Relaxed structures: ZrS3 on SnSe2

In the stack, the two sheets are strained by up to about 3% to share a cell.

The stack (S48Se24Sn12Zr16), relaxed in r2SCAN+rVV10:
100
Lattice="7.4571 0 0 0 20.2377 0 0 0 26.4384" pbc="T T F"
Se 0.004 2.245 6.997
Se 3.732 2.245 6.997
Se 1.861 5.616 6.997
Se 5.59 5.616 6.997
Se 0.004 8.991 6.994
Se 3.732 8.991 6.994
Se 1.861 12.36 6.996
Se 5.59 12.36 6.996
Se 0.004 15.738 6.996
Se 3.732 15.738 6.996
Se 1.861 19.107 6.994
Se 5.59 19.107 6.994
Sn 1.865 3.375 8.581
Sn 5.593 3.375 8.581
Sn 0.001 6.747 8.579
Sn 3.729 6.747 8.579
Sn 1.864 10.119 8.58
Sn 5.593 10.119 8.58
Sn 0.001 13.492 8.577
Sn 3.729 13.492 8.577
Sn 1.865 16.867 8.582
Sn 5.593 16.867 8.582
Sn 0.001 20.235 8.577
Sn 3.729 20.235 8.577
Se 1.876 1.13 10.155
Se 5.605 1.13 10.155
Se 3.718 4.501 10.169
Se 7.447 4.501 10.169
Se 1.876 7.88 10.161
Se 5.604 7.88 10.161
Se 3.719 11.249 10.167
Se 7.447 11.249 10.167
Se 1.877 14.619 10.158
Se 5.605 14.619 10.158
Se 3.72 17.997 10.171
Se 7.448 17.997 10.171
S 1.234 1.904 13.542
S 4.963 1.904 13.542
S 1.256 4.901 13.547
S 4.984 4.901 13.547
S 1.229 6.959 13.548
S 4.958 6.959 13.548
S 1.243 9.964 13.529
S 4.971 9.964 13.529
S 1.247 12.022 13.53
S 4.975 12.022 13.53
S 1.253 17.075 13.531
S 4.981 17.075 13.531
S 1.239 20.083 13.534
S 4.968 20.083 13.534
S 1.228 15.017 13.568
S 4.957 15.017 13.568
Zr 3.102 0.874 15.084
Zr 6.831 0.874 15.084
Zr 3.106 5.932 15.088
Zr 6.835 5.932 15.088
Zr 3.108 10.993 15.079
Zr 6.837 10.993 15.079
Zr 3.105 16.056 15.089
Zr 6.833 16.056 15.089
S 3.109 3.404 16.024
S 6.837 3.404 16.024
S 3.108 8.466 16.022
S 6.837 8.466 16.022
S 3.109 13.523 16.024
S 6.837 13.523 16.024
S 3.109 18.585 16.023
S 6.837 18.585 16.023
S 1.24 0.876 16.935
S 4.969 0.876 16.935
S 1.241 5.936 16.938
S 4.97 5.936 16.938
S 1.242 10.995 16.932
S 4.97 10.995 16.932
S 1.241 16.056 16.938
S 4.969 16.056 16.938
Zr 1.242 3.407 17.875
Zr 4.97 3.407 17.875
Zr 1.242 8.467 17.874
Zr 4.97 8.467 17.874
Zr 1.242 13.526 17.874
Zr 4.97 13.526 17.874
Zr 1.242 18.586 17.875
Zr 4.97 18.586 17.875
S 3.107 2.379 19.423
S 6.835 2.379 19.423
S 3.106 4.438 19.417
S 6.834 4.438 19.417
S 3.107 7.439 19.423
S 6.835 7.439 19.423
S 3.106 9.498 19.416
S 6.834 9.498 19.416
S 3.107 12.498 19.422
S 6.836 12.498 19.422
S 3.105 14.557 19.417
S 6.834 14.557 19.417
S 3.107 17.558 19.423
S 6.836 17.558 19.423
S 3.105 19.617 19.417
S 6.834 19.617 19.417
